Relaxed structures: In0.4375Ga0.5625As0.9375Sb0.0625/Al0.6875Ga0.3125As0.4375Sb0.5625 on InP(001)

Each layer is strained to the substrate's lattice, and an alloy is one quasirandom cell.

A superlattice of the two layers (Al18As35Ga18In12Sb13), relaxed in r2SCAN:
96
Lattice="8.3226 0 0 0 8.3226 0 0 0 35.4864" pbc="T T T"
Ga 4.195 4.143 0.725
In 8.3 4.193 0.691
In 8.301 8.285 0.69
In 4.187 0.042 0.765
As 2.18 4.24 2.157
As 6.151 4.231 2.201
As 2.062 8.225 2.285
As 6.267 8.234 2.324
In 2.09 2.11 3.704
In 6.24 2.11 3.738
Ga 2.123 6.194 3.686
Ga 6.213 6.195 3.687
As 8.314 6.126 5.031
As 4.182 6.229 5.13
As 4.157 2.068 5.288
As 0.012 2.178 5.269
Ga 4.177 4.176 6.562
Ga 8.308 4.218 6.602
In 8.301 8.249 6.617
Ga 4.179 8.286 6.577
As 2.104 4.243 7.907
As 6.216 4.162 7.993
As 2.208 8.23 8.015
As 6.11 0.004 8.103
Ga 2.217 6.198 9.365
Ga 6.116 6.207 9.387
In 2.109 2.113 9.463
Ga 6.19 2.122 9.483
Sb 0.016 6.245 10.749
As 8.223 2.079 10.893
As 4.155 6.131 10.868
As 4.239 2.193 11.014
Ga 4.168 4.219 12.436
In 4.164 8.27 12.407
In 8.316 0.027 12.509
In 8.32 4.136 12.498
As 6.13 4.27 13.927
As 2.195 4.24 13.952
As 2.11 8.241 14.04
As 6.209 8.218 14.021
In 6.18 2.108 15.403
Ga 6.223 6.217 15.429
In 2.14 2.101 15.493
Ga 2.102 6.22 15.458
As 8.293 6.216 16.827
As 8.28 2.099 16.945
As 4.196 6.231 16.876
As 4.206 2.089 17.09
Al 8.218 8.308 18.217
Al 4.264 4.21 18.34
Al 8.23 4.174 18.271
Al 4.275 8.273 18.308
Sb 2.056 8.314 19.73
As 6.276 8.31 19.744
Sb 2.059 4.167 19.801
As 6.272 4.168 19.768
Ga 6.313 6.242 21.145
Al 6.261 2.074 21.159
Al 1.961 6.272 21.339
Al 2.081 2.049 21.357
As 4.222 2.052 22.632
As 8.278 2.059 22.635
Sb 4.202 6.26 22.718
As 8.247 6.266 22.682
Ga 8.294 4.152 23.995
Ga 8.231 0.016 24.083
Ga 4.182 4.031 24.103
Al 4.284 0.136 24.188
Sb 2.052 0.04 25.633
As 6.287 0.061 25.611
Sb 2.04 4.12 25.623
Sb 6.278 4.129 25.63
Al 6.255 6.369 27.017
Al 6.353 1.98 27.148
Ga 2.078 6.242 27.17
Al 1.937 2.076 27.297
As 8.245 2.048 28.71
Sb 4.203 2.063 28.679
Sb 4.223 6.267 28.684
Sb 8.271 6.265 28.702
Al 8.224 0.115 30.234
Al 8.192 4.04 30.156
Al 4.276 0.012 30.312
Al 4.303 4.156 30.262
Sb 2.071 0.064 31.748
Sb 2.051 4.105 31.653
As 6.285 4.112 31.719
As 6.269 0.055 31.756
Ga 6.328 6.232 33.047
Al 6.239 2.102 33.221
Al 1.95 6.216 33.186
Al 2.109 2.119 33.384
As 8.268 6.237 34.546
As 8.295 2.083 34.624
Sb 4.185 6.171 34.574
As 4.211 2.179 34.713
